Relaxed structures: Fm-3m BaF2(111) on Fm-3m Cs2TeCl6(111)

3 cells of BaF2(111) on 1 of Cs2TeCl6(111), with [11-2] along [10-1]; the film is strained by −2.6% and −2.6% in the plane and +2.4% along its normal. The learned potential PET-MAD placed the film on the substrate, for up to three pairs of terminations. DFT then relaxed up to 6 Å on each side of the interface, with the rest of the substrate held and the rest of the film rigid, and the same atoms of each slab alone.

The interface (18 Ba, 24 Cl, 8 Cs, 36 F and 4 Te atoms), relaxed in r2SCAN+rVV10:
90
Lattice="7.3418 0 0 -3.6709 6.3582 0 0 0 57.6" pbc="T T F"
Cl 1.823 1.06 7.003
Cl 5.518 1.053 7.007
Cl 3.67 4.254 6.997
Cs 0.005 4.24 7.076
Te 0.003 0.001 8.439
Cl 0.001 2.074 9.948
Cl -1.871 5.323 9.948
Cl 1.874 5.322 9.948
Cs 3.676 2.125 10.017
Cs 0 0 13.002
Cl 3.671 0.037 13.028
Cl 1.868 3.161 13.028
Cl 5.474 3.161 13.028
Te 3.671 2.119 14.5
Cl 1.868 1.078 15.973
Cl 5.474 1.078 15.973
Cs 0 4.239 15.999
Cl 3.671 4.202 15.973
Cs 3.671 2.119 18.996
Cl 0 2.157 19.023
Cl -1.803 5.28 19.023
Cl 1.803 5.28 19.023
Te 0 4.239 20.495
Cs 0 0 21.993
Cl -1.803 3.198 21.967
Cl 1.803 3.198 21.967
Cl 0 6.321 21.967
Cl 1.762 1.04 25.026
Cl 5.571 1.018 25.023
Cs 0.003 4.245 24.99
Cl 3.687 4.327 25.023
Te 0.001 0.009 26.586
Cs 3.673 2.13 27.691
Cl -0.017 2.129 28.004
Cl -1.825 5.321 28.003
Cl 1.839 5.289 27.998
F 3.651 2.123 30.492
F -0.021 4.242 30.642
F 7.321 0.004 30.697
Ba -1.218 2.123 31.488
Ba 2.413 4.264 31.486
Ba -1.257 6.34 31.486
F 4.858 0.024 32.451
F 1.229 2.126 32.452
F 4.863 4.218 32.451
F 6.106 2.123 34.148
F 2.422 4.25 34.148
F -1.249 6.355 34.148
Ba 4.872 0.006 35.124
Ba 1.205 2.123 35.124
Ba 4.872 4.241 35.123
F 7.321 0.004 36.076
F 3.65 2.123 36.076
F -0.021 4.243 36.076
F 4.874 0.006 37.819
F 1.203 2.125 37.819
F 4.874 4.245 37.819
Ba 7.321 0.005 38.768
Ba 3.65 2.125 38.768
Ba -0.02 4.244 38.768
F 2.426 0.004 39.715
F 6.097 2.123 39.715
F 2.426 4.243 39.715
F 7.322 0.006 41.458
F 3.651 2.125 41.458
F -0.02 4.245 41.458
Ba 2.427 0.005 42.406
Ba 6.098 2.125 42.406
Ba 2.427 4.244 42.406
F 4.874 0.004 43.354
F 1.203 2.123 43.354
F 4.874 4.243 43.354
F 2.427 0.006 45.097
F 6.098 2.125 45.097
F 2.427 4.245 45.097
Ba 4.872 0.005 46.056
Ba 1.201 2.124 46.056
Ba 4.872 4.244 46.056
F 7.322 0.005 47.019
F 3.651 2.125 47.019
F -0.02 4.244 47.019
F 4.874 0.002 48.725
F 1.203 2.121 48.725
F 4.873 4.24 48.725
Ba 7.319 0.001 49.692
Ba 3.648 2.12 49.692
Ba -0.023 4.239 49.692
F 2.427 0.002 50.593
F 6.098 2.121 50.593
F 2.427 4.24 50.593

The strained slab of Fm-3m BaF2(111) alone (18 Ba and 36 F atoms), relaxed in r2SCAN+rVV10:
54
Lattice="7.3418 0 0 -3.6709 6.3582 0 0 0 33.6" pbc="T T F"
F 7.321 0.008 6.796
F 3.65 2.127 6.795
F -0.02 4.247 6.795
Ba 2.426 0.006 7.697
Ba 6.097 2.125 7.696
Ba 2.426 4.245 7.695
F 4.873 0.006 8.664
F 1.202 2.126 8.662
F 4.873 4.244 8.663
F 2.427 0.007 10.368
F 6.098 2.127 10.367
F 2.428 4.246 10.367
Ba 4.874 0.004 11.331
Ba 1.204 2.123 11.33
Ba 4.873 4.244 11.331
F 7.322 0.005 12.288
F 3.651 2.124 12.288
F -0.02 4.243 12.288
F 4.875 0.006 14.031
F 1.204 2.126 14.031
F 4.875 4.245 14.031
Ba 7.322 0.006 14.98
Ba 3.651 2.125 14.98
Ba -0.019 4.245 14.98
F 2.427 0.005 15.927
F 6.098 2.124 15.927
F 2.427 4.243 15.927
F 7.323 0.006 17.67
F 3.652 2.126 17.67
F -0.019 4.245 17.67
Ba 2.428 0.006 18.618
Ba 6.099 2.125 18.618
Ba 2.428 4.245 18.618
F 4.875 0.005 19.566
F 1.204 2.124 19.566
F 4.875 4.243 19.566
F 2.428 0.006 21.309
F 6.099 2.126 21.309
F 2.428 4.245 21.309
Ba 4.873 0.005 22.268
Ba 1.202 2.125 22.268
Ba 4.873 4.244 22.268
F 7.323 0.006 23.231
F 3.652 2.125 23.231
F -0.019 4.245 23.231
F 4.875 0.002 24.937
F 1.204 2.122 24.937
F 4.875 4.241 24.937
Ba 7.32 0.001 25.904
Ba 3.649 2.121 25.904
Ba -0.022 4.24 25.904
F 2.428 0.002 26.805
F 6.099 2.122 26.805
F 2.428 4.241 26.805
